Relaxed structures from a DFT study of an O vacancy near the interface of amorphous Al2O3 on amorphous InGaZn4O7

They can include metastable forms and reference structures, such as a clean host or a free molecule. Learned potentials proposed many of the starting structures, and made any amorphous part.

A periodic cell (Al52Ga11In11O154Zn44, charge +2), relaxed in HSE06:
272
Lattice="11 0 0 0 11 0 0 0 25.5228" pbc="T T T"
Al 3.63 1.33 0.049
O 2.186 0.297 0.085
O 5.552 3.889 0.085
Zn 0.594 1.384 0.161
O 8.551 7.676 0.243
Al 10.696 4.612 0.265
Zn 2.339 6.936 0.268
Zn 10.552 7.91 0.38
Zn 5.127 8.626 0.382
Ga 6.675 0.475 0.492
In 7.458 5.752 0.472
O 7.017 9.698 0.614
O 3.237 8.826 0.747
Zn 8.677 2.344 1.34
O 3.063 5.611 1.386
O 6.056 7.134 1.436
O 3.984 1.856 1.706
O 10.482 1.642 1.827
O 7.786 4.059 1.907
O 10.877 4.526 2.038
O 6.884 1.411 2.095
O 0.904 7.65 2.102
In 5.728 3.201 2.152
In 7.754 8.37 2.156
Zn 4.497 6.454 2.429
Zn 1.39 5.732 2.503
Zn 2.413 8.908 2.546
Zn 10.763 10.973 2.743
O 9.541 9.484 2.879
O 8.846 6.741 2.991
Ga 3.059 0.925 3.05
Zn 0.42 2.928 3.145
O 1.665 10.609 3.224
O 5.04 4.806 3.294
Zn 10.452 7.759 3.458
In 8.907 4.781 3.558
O 3.758 7.875 3.622
Zn 6.293 0.554 3.739
O 6.933 9.523 3.66
O 4.408 10.885 3.738
O 2.189 2.394 3.8
O 2.179 5.325 4.289
Zn 5.157 9.022 4.429
O 5.254 2.336 4.539
Ga 8.657 10.101 4.48
In 3.588 3.786 4.593
O 10.256 0.309 4.748
O 10.397 3.786 4.655
Zn 6.005 5.687 4.895
O 7.527 4.54 5.045
O 0.492 7.197 5.02
Zn 2.583 7.169 5.01
O 7.619 0.44 5.29
Zn 1.001 10.724 5.311
Zn 4.376 0.734 5.601
O 9.089 8.71 5.606
In 0.633 5.044 5.719
O 6.275 7.41 5.672
Zn 9.367 1.44 6.069
O 4.728 4.681 6.071
O 2.551 0.468 6.197
In 6.47 3.165 6.209
O 4.891 9.792 6.233
Ga 7.735 7.973 6.598
O 1.906 3.727 6.752
O 3.104 7.738 6.782
In 10.712 7.981 6.798
Zn 6.555 10.783 6.863
Zn 1.588 1.838 7.063
O 0.81 9.675 7.124
O 5.502 1.419 7.178
O 8.216 2.407 7.224
Zn 5.063 8.05 7.203
Zn 2.965 9.743 7.269
O 0.531 6.148 7.547
O 10.774 1.523 7.592
O 8.942 7.23 7.833
O 7.165 9.259 7.854
Zn 4.669 5.083 7.956
O 6.232 4.011 8.245
Zn 2.323 6.796 8.255
Zn 4.238 1.173 8.624
Zn 9.721 2.911 8.559
Ga 1.971 3.904 8.613
O 5.55 6.769 8.562
Zn 0.164 10.877 8.593
Zn 6.97 2.324 8.816
O 3.881 10.283 8.945
O 2.608 2.184 8.953
Zn 7.192 5.573 9.015
Zn 10.22 5.76 9.037
O 3.14 5.181 9.171
O 8.773 4.519 9.358
O 0.383 4.01 9.483
In 8.363 8.61 9.495
O 9.628 10.227 9.657
O 2.213 7.793 9.827
O 5.69 1.406 10.045
O 8.554 2.081 10.089
O 1.208 0.009 10.26
O 10.37 7.191 10.342
Zn 5.476 7.313 10.423
O 7.476 7.047 10.486
Zn 5.468 10.494 10.603
In 2.798 9.598 10.662
Ga 8.624 0.409 10.775
In 2.192 1.723 11.023
Ga 8.43 3.699 11.137
Ga 1.023 7.295 11.113
O 7.33 10.138 11.082
O 6.611 3.969 11.341
Zn 3.443 5.151 11.27
O 4.702 8.845 11.309
Ga 5.412 2.569 11.44
Zn 0.414 4.391 11.444
O 3.704 3.228 11.55
Zn 10.828 10.066 11.454
O 3.609 0.308 11.759
Zn 8.945 6.913 11.832
O 9.607 4.933 11.882
O 4.925 6.167 11.972
O 1.679 5.803 12.058
O 1.197 8.859 12.067
O 9.707 0.423 12.228
O 0.714 2.628 12.165
O 9.408 8.665 12.64
Zn 6.454 5.333 12.806
O 8.433 2.652 12.885
Zn 7.791 9.613 13.022
O 5.663 1.609 13.109
Zn 4.713 7.83 13.051
Ga 10.16 1.998 13.166
Al 4.139 0.541 13.416
O 7.997 6.245 13.634
Zn 0.002 8.594 13.724
Zn 9.657 5.275 13.851
O 2.977 7.548 13.899
Ga 7.101 2.433 14.131
Zn 4.274 3.29 14.087
Al 1.98 6.088 14.067
O 6.354 8.35 14.086
O 3.172 1.68 14.203
Zn 1.539 2.686 14.175
O 2.681 4.439 14.231
O 0.194 6.676 14.233
O 6.154 4.069 14.328
O 4.222 9.997 14.335
O 0.191 1.218 14.409
O 10.505 3.696 14.407
O 7.207 10.665 14.565
O 1.227 9.635 14.86
Al 7.557 7.334 14.992
Al 2.843 8.936 14.961
Al 5.794 9.777 15.244
Al 0.344 -0.001 15.579
O 7.791 1.891 15.762
O 9.051 7.81 15.846
O 9.688 10.408 15.947
Al 8.11 0.183 15.973
O 4.313 5.687 15.992
O 1.786 6.014 15.99
O 4.566 3.238 16.147
Al 10.744 3.764 16.128
Al 2.929 4.445 16.148
Al 5.87 4.781 16.059
Al 0.149 6.721 16.064
O 6.767 6.385 16.211
O 1.476 3.249 16.262
O 5.336 0.167 16.537
O 10.082 5.407 16.572
O 3.18 8.418 16.595
O 6.411 8.916 16.674
O 7.379 4.157 16.966
Al 9.712 8.965 16.979
O 0.865 0.551 17.079
Al 4.829 1.784 17.108
O 0.314 8.195 17.074
O 9.825 2.869 17.257
Al 3.5 6.497 17.399
Al 1.6 1.998 17.545
Al 7.942 2.529 17.53
Al 8.545 5.345 17.546
O 7.731 0.039 17.721
Al 6.414 7.459 17.776
Al 1.907 8.648 17.829
O 3.271 1.521 17.922
O 3.052 4.734 17.92
Al 6.087 10.252 17.963
O 6.151 2.341 18.197
O 5.016 6.559 18.415
O 7.774 6.594 18.541
O 2.409 7.194 18.616
O 9.459 9.441 18.669
O 2.204 10.036 18.826
O 1.077 2.948 18.93
O 5.971 8.821 19.045
O 8.764 1.907 19.107
Al 10.177 3.068 19.112
O 9.165 4.579 19.1
Al 8.931 0.148 19.244
Al 3.323 0.332 19.23
O 5.082 0.123 19.308
Al 2.501 4.191 19.471
Al 5.73 3.106 19.71
O 6.442 4.7 20.045
O 3.93 3.111 20.072
O 1.134 5.294 20.063
Al 8.17 5.637 20.136
Al 5.186 5.943 20.058
O 0.717 8.411 20.133
Al 9.99 8.521 20.064
O 10.669 0.247 20.256
Al 2.013 6.962 20.317
Al 1.179 10.142 20.404
O 9.3 7.021 20.456
Al 5.034 8.659 20.542
O 3.568 5.587 20.618
O 7.75 10.802 20.562
Al 6.098 0.345 20.84
O 2.447 0.426 20.769
O 10.518 3.015 20.955
O 3.307 8.354 20.954
O 5.881 2.063 21.128
O 5.855 7.176 21.164
Al 0.576 4.343 21.399
Al 10.749 1.408 21.666
O 9.519 9.19 21.659
O 5.304 9.985 21.655
Al 4.22 2.62 21.805
O 2.193 3.744 22.021
O 8.377 5.539 21.997
O 1.837 6.648 22.119
Al 9.026 7.287 22.185
Al 8.392 10.471 22.236
O 0.959 10.065 22.339
O 9.252 1.094 22.537
Al 3.284 5.345 22.471
Al 2.359 0.311 22.552
Al 2.972 8.085 22.716
O 3.957 1.151 22.765
O 4.69 4.066 22.768
O 1.08 1.599 22.931
O 10.807 4.827 22.93
O 6.84 0.32 23.002
Al 5.961 7.237 23.04
O 7.642 7.898 23.038
O 4.204 6.844 23.132
Al 8.992 4.555 23.272
O 10.434 7.494 23.27
Al 10.615 9.312 23.347
O 7.577 3.36 23.358
Al 5.077 10.575 23.378
Al 7.914 1.644 23.538
O 3.26 9.866 23.487
Al 0.824 6.366 23.617
Al 1.66 3.256 23.741
Al 6.041 4.179 23.891
O 8.954 9.916 23.914
O 2.299 5.088 24.059
O 6.481 5.851 24.118
O 5.771 8.864 24.096
O 1.944 7.882 24.191
Al 7.708 8.851 24.578
O 2.997 2.712 24.779
O 0.379 3.178 25.037
O 9.088 4.768 25.044
Al 2.129 9.573 24.992
O 5.067 0.41 25.089
O 0.307 9.547 25.058
O 8.029 1.464 25.265
O 0.385 6.174 25.397
Zn 3.592 4.387 25.501

A periodic cell (Al52Ga11In11O154Zn44, charge +1, net moment 1 μB), relaxed in HSE06:
272
Lattice="11 0 0 0 11 0 0 0 25.5228" pbc="T T T"
Al 3.637 1.339 0.013
Zn 3.577 4.41 0.021
Zn 0.567 1.347 0.126
O 5.571 3.955 0.126
Al 10.681 4.589 0.299
O 8.535 7.638 0.251
Zn 2.255 6.987 0.377
Zn 10.527 7.898 0.398
Zn 5.139 8.628 0.406
Ga 6.67 0.46 0.504
In 7.398 5.692 0.491
O 7.014 9.68 0.625
O 3.25 8.847 0.749
Zn 8.63 2.355 1.355
O 3.014 5.609 1.427
O 6.061 7.119 1.455
O 3.983 1.873 1.667
O 10.444 1.617 1.759
O 7.759 4.07 1.968
O 6.868 1.413 2.09
O 10.852 4.496 2.084
O 0.93 7.647 2.055
In 7.786 8.335 2.181
In 5.69 3.197 2.262
Zn 4.47 6.481 2.429
Zn 1.338 5.729 2.559
Zn 2.434 8.939 2.574
Zn 10.779 10.985 2.735
O 9.522 9.522 2.82
Ga 3.074 0.977 3.035
O 1.701 10.689 3.04
Zn 0.378 2.824 3.103
O 8.979 6.769 3.065
O 4.956 4.848 3.332
Zn 10.535 7.886 3.487
In 8.943 4.78 3.61
O 3.779 7.892 3.627
Zn 6.3 0.528 3.728
O 6.953 9.502 3.668
O 4.413 10.905 3.715
O 2.192 2.467 3.76
O 1.974 5.46 4.42
Zn 5.187 9.01 4.441
O 5.215 2.389 4.477
Ga 8.702 10.13 4.472
In 3.485 3.874 4.645
O 10.317 0.237 4.746
O 10.229 3.357 4.653
Zn 5.965 5.71 4.901
O 0.835 8.33 4.905
O 7.495 4.572 5.039
Zn 2.557 7.292 5.059
O 7.653 0.495 5.218
Zn 1.017 10.342 5.212
Zn 4.341 0.692 5.582
O 9.098 8.689 5.574
O 6.272 7.417 5.69
In 0.42 4.814 5.753
Zn 9.463 1.66 5.864
O 2.492 0.338 6.095
O 4.695 4.701 6.085
In 6.444 3.169 6.17
O 4.953 9.828 6.218
Ga 7.751 7.973 6.579
O 1.899 3.632 6.683
In 10.755 8.049 6.748
O 3.157 7.771 6.841
Zn 6.618 10.838 6.799
Zn 1.537 1.727 6.906
O 5.47 1.438 7.122
O 8.199 2.389 7.171
Zn 5.093 8.126 7.237
Zn 2.888 9.735 7.331
O 0.561 6.22 7.424
O 0.82 9.655 7.409
O 10.766 1.58 7.576
O 8.954 7.249 7.832
O 7.197 9.298 7.819
Zn 4.691 5.119 7.961
O 6.253 4.038 8.221
Zn 2.32 6.793 8.255
Zn 9.686 2.937 8.496
Ga 1.99 3.832 8.549
Zn 4.249 1.169 8.593
O 5.58 6.796 8.569
Zn 0.124 10.967 8.646
Zn 6.983 2.341 8.776
O 2.61 2.14 8.951
Zn 7.224 5.613 8.967
Zn 10.247 5.803 8.954
O 3.898 10.282 8.958
O 3.132 5.138 9.129
O 8.796 4.55 9.331
O 0.408 4.068 9.417
In 8.373 8.64 9.46
O 9.605 10.264 9.706
O 2.318 7.721 9.887
O 5.703 1.431 10.015
O 8.559 2.106 10.081
O 1.206 0.027 10.319
O 10.41 7.183 10.323
Zn 5.491 7.333 10.426
O 7.497 7.087 10.48
Zn 5.449 10.514 10.602
In 2.79 9.597 10.658
Ga 8.598 0.443 10.803
In 2.216 1.733 11.029
Ga 8.442 3.727 11.105
Ga 1.049 7.283 11.114
O 7.301 10.18 11.115
Zn 3.445 5.165 11.219
O 6.626 3.985 11.335
O 4.704 8.853 11.321
Ga 5.43 2.582 11.419
Zn 0.421 4.399 11.377
Zn 10.811 10.074 11.467
O 3.724 3.243 11.56
O 3.644 0.312 11.749
Zn 8.972 6.926 11.799
O 9.623 4.945 11.865
O 4.928 6.167 11.962
O 1.688 5.79 12.072
O 1.191 8.854 12.062
O 0.718 2.651 12.151
O 9.69 0.437 12.253
O 9.409 8.667 12.644
Zn 6.463 5.344 12.795
O 8.445 2.685 12.886
Zn 4.709 7.829 13.042
Zn 7.782 9.612 13.014
O 5.678 1.623 13.102
Ga 10.168 2.017 13.158
Al 4.158 0.547 13.409
O 8.006 6.248 13.629
Zn 0.008 8.59 13.718
Zn 9.668 5.279 13.828
O 2.98 7.548 13.906
Ga 7.113 2.45 14.124
Zn 4.28 3.298 14.059
Al 1.986 6.083 14.059
O 6.349 8.344 14.091
O 3.178 1.685 14.182
Zn 1.546 2.699 14.164
O 2.689 4.438 14.244
O 0.203 6.678 14.244
O 6.157 4.08 14.326
O 4.223 10.005 14.338
O 0.199 1.235 14.407
O 10.517 3.712 14.412
O 7.205 10.656 14.573
O 1.228 9.642 14.853
Al 7.561 7.331 14.987
Al 2.844 8.942 14.961
Al 5.792 9.771 15.247
Al 0.347 0.008 15.57
O 7.79 1.892 15.76
O 9.042 7.821 15.851
O 9.693 10.418 15.949
Al 8.109 0.184 15.973
O 4.319 5.684 16.002
O 1.799 6.014 16.001
O 4.567 3.233 16.141
Al 10.751 3.77 16.131
Al 5.874 4.781 16.056
Al 0.166 6.719 16.072
Al 2.941 4.435 16.152
O 6.774 6.384 16.213
O 1.481 3.247 16.267
O 5.335 0.167 16.544
O 10.091 5.414 16.586
O 3.176 8.427 16.598
O 6.394 8.912 16.681
O 7.383 4.158 16.965
Al 9.716 8.971 16.977
O 0.876 0.547 17.072
Al 4.83 1.784 17.109
O 0.318 8.2 17.074
O 9.828 2.874 17.256
Al 3.491 6.489 17.402
Al 1.604 1.996 17.548
Al 7.945 2.53 17.528
Al 8.545 5.348 17.549
O 7.731 0.031 17.721
Al 6.409 7.456 17.778
Al 1.91 8.653 17.836
O 3.275 1.519 17.93
O 3.054 4.725 17.928
Al 6.083 10.251 17.969
O 6.153 2.342 18.198
O 5.009 6.559 18.419
O 7.768 6.589 18.547
O 2.401 7.192 18.619
O 9.466 9.44 18.671
O 2.208 10.039 18.838
O 1.077 2.942 18.933
O 8.767 1.903 19.102
Al 10.179 3.067 19.115
O 9.162 4.576 19.102
O 5.97 8.818 19.05
Al 8.932 0.144 19.247
Al 3.326 0.336 19.248
O 5.086 0.123 19.321
Al 2.502 4.188 19.485
Al 5.728 3.095 19.717
O 6.439 4.69 20.045
O 3.929 3.096 20.079
O 1.127 5.29 20.07
Al 8.168 5.633 20.142
Al 5.183 5.933 20.059
O 0.718 8.412 20.14
Al 9.992 8.521 20.07
O 10.671 0.246 20.263
Al 2.013 6.959 20.325
Al 1.18 10.142 20.42
O 9.298 7.02 20.456
Al 5.032 8.645 20.544
O 3.564 5.574 20.616
O 7.757 10.793 20.567
O 2.449 0.421 20.787
Al 6.105 0.334 20.862
O 10.516 3.011 20.954
O 3.307 8.335 20.957
O 5.882 2.055 21.136
O 5.86 7.164 21.158
Al 0.569 4.341 21.412
Al 10.747 1.408 21.676
O 9.527 9.185 21.666
O 5.306 9.966 21.658
Al 4.219 2.608 21.816
O 2.19 3.742 22.02
O 8.388 5.529 22
O 1.835 6.642 22.125
Al 9.034 7.278 22.191
Al 8.395 10.458 22.247
O 0.954 10.066 22.354
O 9.248 1.088 22.546
Al 3.282 5.335 22.478
Al 2.353 0.307 22.579
Al 2.977 8.064 22.729
O 3.958 1.137 22.775
O 4.69 4.059 22.767
O 1.074 1.606 22.936
O 10.798 4.812 22.944
O 6.838 0.308 22.986
Al 5.968 7.229 23.037
O 7.647 7.9 23.03
O 4.213 6.826 23.122
Al 8.978 4.55 23.295
O 10.442 7.482 23.274
O 7.56 3.353 23.36
Al 10.617 9.299 23.362
Al 5.078 10.545 23.384
Al 7.901 1.638 23.539
O 3.268 9.833 23.47
Al 0.836 6.352 23.645
Al 1.668 3.268 23.756
Al 6.027 4.178 23.906
O 8.951 9.902 23.925
O 2.291 5.085 24.06
O 6.501 5.845 24.095
O 5.774 8.845 24.102
O 1.956 7.856 24.214
Al 7.707 8.828 24.594
O 3.042 2.744 24.754
Al 2.138 9.561 24.986
O 5.072 0.396 25.08
O 0.407 3.179 25.063
O 9.068 4.724 25.073
O 0.311 9.528 25.064
O 8.01 1.459 25.263
O 0.355 6.151 25.408
O 2.189 0.316 25.479

A periodic cell (Al52Ga11In11O154Zn44, charge +1, net moment 1 μB), relaxed in HSE06:
272
Lattice="11 0 0 0 11 0 0 0 25.5228" pbc="T T T"
Al 3.647 1.347 0.039
Zn 3.591 4.418 0.033
O 5.595 3.978 0.147
Zn 0.571 1.347 0.153
O 8.53 7.649 0.211
Al 10.687 4.598 0.289
Zn 2.261 6.991 0.354
Zn 10.521 7.912 0.364
Zn 5.138 8.637 0.381
Ga 6.692 0.467 0.493
In 7.407 5.713 0.49
O 7.016 9.684 0.585
O 3.255 8.857 0.746
Zn 8.632 2.326 1.389
O 3.006 5.628 1.428
O 6.055 7.129 1.456
O 3.997 1.89 1.694
O 10.46 1.621 1.803
O 7.77 4.097 2.015
O 0.936 7.677 2.04
O 6.921 1.374 2.078
O 10.867 4.521 2.072
In 7.786 8.379 2.124
In 5.744 3.195 2.276
Zn 4.449 6.523 2.416
Zn 1.329 5.771 2.547
Zn 2.421 8.967 2.557
O 9.514 9.521 2.825
Zn 10.757 10.995 2.808
O 8.984 6.794 2.953
Ga 3.074 1.004 3.055
Zn 0.363 2.863 3.11
O 1.711 10.716 3.065
O 4.851 4.853 3.341
Zn 10.537 7.899 3.456
In 8.966 4.847 3.583
O 3.772 7.943 3.624
O 6.943 9.533 3.624
O 2.196 2.497 3.789
O 4.449 0.105 3.857
Zn 6.385 0.656 3.862
O 5.879 2.565 4.334
O 1.901 5.524 4.445
Zn 5.259 8.967 4.463
Ga 8.645 9.97 4.519
O 10.184 3.436 4.614
In 3.338 3.964 4.678
O 10.26 0.12 4.809
Zn 5.792 5.665 4.841
O 0.802 8.31 4.92
Zn 2.557 7.365 5.077
O 7.729 5.251 5.297
Zn 0.97 10.285 5.27
O 7.695 0.296 5.427
O 9.022 8.382 5.454
O 6.143 7.383 5.624
Zn 4.233 0.49 5.735
In 0.348 4.82 5.781
Zn 9.38 1.431 6.011
Ga 7.891 7.011 6.017
O 4.674 4.584 6.087
O 2.384 0.241 6.201
In 6.451 3.183 6.225
O 5.021 9.763 6.221
O 1.838 3.619 6.667
In 10.657 7.977 6.735
O 3.168 7.768 6.864
Zn 6.575 10.789 6.947
O 5.348 1.465 7.027
Zn 1.517 1.692 7.024
O 8.181 2.439 7.169
Zn 5.205 8.175 7.311
O 0.679 9.566 7.446
O 0.502 6.198 7.46
Zn 2.732 9.632 7.471
O 10.704 1.515 7.605
O 8.719 7.129 7.728
Zn 4.685 5.113 7.975
O 6.268 4.059 8.201
Zn 2.303 6.796 8.261
Zn 9.703 2.909 8.549
Ga 1.974 3.845 8.543
O 6.703 9.63 8.473
Zn 4.229 1.199 8.6
O 5.576 6.761 8.563
Zn 0.042 10.899 8.69
Zn 7.002 2.389 8.846
O 2.546 2.13 8.899
Zn 7.274 5.65 8.927
O 3.806 10.32 8.942
Zn 10.258 5.737 9.026
O 3.113 5.142 9.11
O 8.784 4.514 9.344
In 8.271 8.598 9.301
O 0.401 4.027 9.439
O 9.515 10.187 9.715
O 2.322 7.772 9.864
O 5.688 1.415 9.951
O 8.571 2.081 10.095
Zn 5.668 10.27 10.124
O 10.431 7.165 10.303
O 1.164 10.992 10.291
Zn 5.49 7.287 10.426
O 7.511 7.081 10.463
In 2.832 9.629 10.723
Ga 8.574 0.416 10.853
In 2.147 1.71 11
Ga 8.427 3.7 11.138
Ga 1.076 7.29 11.094
O 6.602 3.921 11.345
Zn 3.46 5.12 11.262
O 4.748 8.862 11.261
O 7.23 10.315 11.313
Ga 5.401 2.496 11.408
Zn 0.42 4.407 11.417
O 3.699 3.199 11.484
Zn 10.781 10.009 11.453
O 3.495 0.335 11.822
Zn 8.978 6.962 11.78
O 9.61 4.946 11.857
O 4.932 6.155 11.97
O 1.704 5.791 12.058
O 1.199 8.839 12.07
O 9.772 0.456 12.218
O 0.732 2.667 12.178
O 9.417 8.674 12.663
Zn 6.463 5.313 12.794
O 8.449 2.657 12.893
Zn 4.731 7.866 13.007
Zn 7.755 9.601 13.041
O 5.641 1.636 13.124
Ga 10.185 2.012 13.167
Al 4.129 0.543 13.425
O 8.002 6.25 13.617
Zn 0.022 8.59 13.725
Zn 9.666 5.292 13.821
O 3.004 7.549 13.893
Ga 7.112 2.43 14.126
Zn 4.311 3.271 14.106
Al 2.009 6.085 14.053
O 6.352 8.344 14.105
Zn 1.579 2.686 14.168
O 2.719 4.438 14.234
O 0.22 6.673 14.239
O 3.206 1.673 14.293
O 6.18 4.075 14.342
O 4.232 9.994 14.342
O 0.208 1.252 14.435
O 10.511 3.723 14.404
O 7.211 10.662 14.605
O 1.242 9.64 14.863
Al 7.568 7.328 14.983
Al 2.858 8.934 14.96
Al 5.797 9.776 15.257
Al 0.365 0.01 15.58
O 7.801 1.898 15.77
O 9.051 7.823 15.846
Al 8.127 0.19 15.986
O 4.336 5.695 16.003
O 1.817 6.018 15.992
O 9.709 10.422 15.96
Al 10.755 3.771 16.121
Al 5.889 4.785 16.066
Al 0.18 6.716 16.065
O 4.591 3.253 16.17
Al 2.954 4.447 16.152
O 6.8 6.383 16.224
O 1.489 3.263 16.265
O 5.333 0.167 16.556
O 10.102 5.417 16.585
O 3.186 8.417 16.599
O 6.393 8.912 16.692
O 7.393 4.162 16.981
Al 9.727 8.968 16.974
O 0.89 0.552 17.084
Al 4.839 1.787 17.114
O 0.327 8.194 17.075
O 9.842 2.876 17.257
Al 3.506 6.503 17.399
Al 1.614 2.008 17.541
Al 7.957 2.537 17.533
Al 8.553 5.361 17.545
O 7.739 0.031 17.73
Al 6.422 7.462 17.785
Al 1.918 8.652 17.835
O 3.283 1.533 17.935
O 3.063 4.739 17.928
Al 6.089 10.252 17.972
O 6.165 2.339 18.208
O 5.02 6.566 18.422
O 7.78 6.598 18.556
O 2.414 7.196 18.623
O 9.476 9.441 18.67
O 2.219 10.037 18.837
O 1.089 2.951 18.932
O 8.781 1.907 19.104
Al 10.192 3.075 19.111
O 9.174 4.582 19.101
O 5.982 8.825 19.061
Al 8.941 0.147 19.244
Al 3.33 0.341 19.241
O 5.088 0.127 19.32
Al 2.507 4.194 19.477
Al 5.737 3.104 19.718
O 3.937 3.111 20.084
O 6.447 4.698 20.051
O 1.138 5.293 20.076
Al 8.181 5.636 20.14
Al 5.188 5.939 20.06
O 0.729 8.415 20.141
Al 10.004 8.521 20.064
O 10.68 0.25 20.261
Al 2.023 6.962 20.327
Al 1.189 10.147 20.413
O 9.318 7.019 20.457
Al 5.036 8.656 20.547
O 3.571 5.584 20.626
O 7.761 10.803 20.564
Al 6.108 0.343 20.85
O 2.454 0.43 20.781
O 10.53 3.018 20.955
O 3.312 8.346 20.964
O 5.889 2.062 21.137
O 5.856 7.171 21.161
Al 0.579 4.346 21.418
Al 10.759 1.413 21.672
O 9.535 9.193 21.657
O 5.309 9.983 21.657
Al 4.229 2.62 21.817
O 2.198 3.75 22.036
O 8.393 5.538 22.001
O 1.84 6.647 22.13
Al 9.041 7.286 22.184
Al 8.402 10.469 22.238
O 0.963 10.074 22.347
O 9.257 1.097 22.538
Al 3.287 5.342 22.485
Al 2.362 0.316 22.57
Al 2.98 8.075 22.731
O 3.964 1.149 22.775
O 4.697 4.065 22.781
O 1.085 1.611 22.941
O 6.847 0.317 22.996
O 10.802 4.819 22.95
Al 5.967 7.235 23.029
O 7.645 7.913 23.005
O 4.213 6.834 23.133
Al 8.981 4.559 23.296
O 10.444 7.493 23.275
Al 10.623 9.312 23.348
O 7.566 3.362 23.361
Al 5.082 10.568 23.38
Al 7.915 1.647 23.537
O 3.27 9.851 23.476
Al 0.836 6.359 23.639
Al 1.681 3.267 23.767
Al 6.038 4.188 23.913
O 8.959 9.911 23.912
O 2.297 5.093 24.073
O 6.508 5.857 24.094
O 5.772 8.853 24.084
O 1.953 7.874 24.21
Al 7.705 8.84 24.56
O 3.054 2.751 24.775
Al 2.14 9.579 24.985
O 5.079 0.409 25.086
O 0.413 3.177 25.073
O 9.068 4.729 25.079
O 0.314 9.55 25.055
O 8.039 1.473 25.258
O 0.354 6.163 25.404
O 2.199 0.324 25.516
